Relaxed point defects in ScPdGa (Pnma)

Each is one defect in a periodic cell, named by the atoms that it adds and removes. Nearby atoms may have rearranged, and its site needn't be the most stable one. Unless it was free, the lattice is the bulk crystal's, which may come from another functional.

One Ga vacancy (Ga15Pd16Sc16), relaxed in PBEsol:
47
Lattice="-6.2027 0 7.4946 -6.2027 0 -7.4946 6.2027 -8.6995 0" pbc="T T T"
Sc -0.082 -7.612 -6.026
Sc -3.133 -3.228 -5.372
Pd -1.443 -5.455 -4.48
Pd -7.646 -1.07 -4.48
Ga -5.044 -1.039 -4.281
Ga -0.936 -7.612 -3.185
Ga -1.174 -3.312 -3.169
Ga -7.377 -3.213 -3.169
Pd -4.746 -3.289 -3.118
Pd 1.707 -7.612 -2.859
Sc -2.982 -5.506 -2.191
Sc -3.025 -1.229 -2.16
Sc -9.184 -1.018 -2.191
Sc -6.115 -5.45 -1.672
Sc 0.127 -5.471 -1.493
Sc -6.076 -1.054 -1.493
Pd -1.625 -7.612 -0.715
Pd -1.633 -3.324 -0.68
Pd -7.836 -3.2 -0.68
Ga -4.29 -7.612 -0.627
Pd 3.639 -7.612 -0.621
Ga -4.316 -3.323 -0.614
Ga -7.956 -5.444 0.517
Ga -1.754 -1.081 0.517
Ga -1.941 -5.482 0.634
Pd 1.854 -5.51 0.568
Ga -8.143 -1.043 0.634
Pd -4.348 -1.015 0.568
Pd -4.619 -5.467 0.706
Pd -10.822 -1.058 0.706
Sc 0.028 -7.612 1.521
Sc -0.035 -3.307 1.574
Sc -6.238 -3.218 1.574
Sc -3.133 -3.297 2.122
Sc -3.164 -7.612 2.222
Sc 3.112 -7.612 2.172
Pd -1.316 -5.475 3.119
Ga 1.342 -5.452 3.063
Pd -7.518 -1.05 3.119
Ga -4.861 -1.073 3.063
Ga -5.044 -5.485 3.213
Pd 1.277 -7.612 4.384
Pd -4.746 -3.236 4.377
Ga -1.42 -7.612 4.528
Sc -3.025 -5.296 5.334
Sc -6.115 -1.075 5.822
Ga -4.316 -3.202 6.881
